Relaxed structures: I4/mmm In(101) on P63/mmc Al5C3N(0001)

1 cell of In(101) on 1 of Al5C3N(0001), with [1-1-1] along [11-20]; the film is strained by +0.5% and −0.2% in the plane and −0.1% along its normal. The learned potential PET-MAD placed the film on the substrate, for up to three pairs of terminations. DFT then relaxed up to 6 Å on each side of the interface, with the rest of the substrate held and the rest of the film rigid, and the same atoms of each slab alone.

The interface (10 Al, 6 C, 5 In and 2 N atoms), relaxed in r2SCAN+rVV10:
23
Lattice="3.3223 0 0 -1.6611 2.8772 0 0 0 46.08" pbc="T T F"
N -1.659 2.874 6.924
Al 1.663 0.956 7.063
Al 1.663 2.873 8.954
C 1.663 0.955 9.274
Al 1.661 0.959 11.186
C 0 0 12.176
Al 0 1.918 13.168
C 0 1.918 15.083
Al 0 0 15.375
N 0 0 17.366
Al 0 1.918 17.366
Al 0 0 19.356
C 0 1.918 19.648
Al 0.004 1.916 21.564
C -1.656 2.874 22.561
Al 1.667 0.955 23.554
C 1.67 0.953 25.49
Al -1.652 2.871 25.788
In 1.644 0.975 28.26
In 1.562 0.986 31.264
In 3.2 0.049 33.823
In -0.099 1.973 36.447
In 1.582 1.028 39.15

The slab of P63/mmc Al5C3N(0001) alone (10 Al, 6 C and 2 N atoms), relaxed in r2SCAN+rVV10:
18
Lattice="3.3223 0 0 -1.6611 2.8772 0 0 0 32" pbc="T T F"
N -1.659 2.874 6.595
Al 1.663 0.956 6.734
Al 1.663 2.873 8.625
C 1.663 0.955 8.945
Al 1.661 0.959 10.857
C 0 0 11.847
Al 0 1.918 12.839
C 0 1.918 14.754
Al 0 0 15.046
N 0 0 17.037
Al 0 1.918 17.037
Al 0 0 19.027
C 0 1.918 19.319
Al -0.001 1.918 21.235
C 3.321 0 22.228
Al 1.66 0.959 23.229
C 1.659 0.96 25.167
Al 3.32 0.001 25.393

The strained slab of I4/mmm In(101) alone (5 In atoms), relaxed in r2SCAN+rVV10:
5
Lattice="3.3223 0 0 -1.6611 2.8772 0 0 0 24" pbc="T T F"
In -0.245 2.03 6.705
In 1.724 0.9 9.392
In 3.265 0.019 11.989
In -0.034 1.942 14.613
In 1.647 0.998 17.316

The interface (10 Al, 6 C, 5 In and 2 N atoms), relaxed in r2SCAN+rVV10:
23
Lattice="3.3223 0 0 -1.6611 2.8772 0 0 0 46.08" pbc="T T F"
Al 1.66 2.876 6.765
C -0.001 1.917 7.008
Al 0.003 1.916 8.95
C -1.66 2.875 9.957
Al 1.661 0.958 10.942
C 1.661 0.959 12.855
Al 0 0 13.147
N 0 0 15.138
Al 1.661 0.959 15.138
Al 0 0 17.128
C 1.661 0.959 17.42
Al 1.661 0.959 19.335
C 0 0 20.327
Al -0.003 1.917 21.322
C -0.008 1.915 23.237
Al 1.652 2.875 23.543
Al -0.011 1.915 25.452
N 1.65 2.873 25.565
In 0.015 0.329 28.68
In 0.651 2.317 31.463
In 2.267 1.464 34.044
In 0.629 0.511 36.668
In 0.649 2.444 39.371

The slab of P63/mmc Al5C3N(0001) alone (10 Al, 6 C and 2 N atoms), relaxed in r2SCAN+rVV10:
18
Lattice="3.3223 0 0 -1.6611 2.8772 0 0 0 32" pbc="T T F"
Al 1.66 2.876 6.593
C -0.001 1.917 6.837
Al 0.003 1.916 8.778
C -1.66 2.875 9.785
Al 1.661 0.958 10.77
C 1.661 0.959 12.684
Al 0 0 12.976
N 0 0 14.966
Al 1.661 0.959 14.966
Al 0 0 16.956
C 1.661 0.959 17.248
Al 1.661 0.959 19.164
C 0 0 20.155
Al 0 1.918 21.152
C 0 1.919 23.066
Al 0 0.002 23.38
Al 0 1.919 25.268
N 0 0.001 25.405
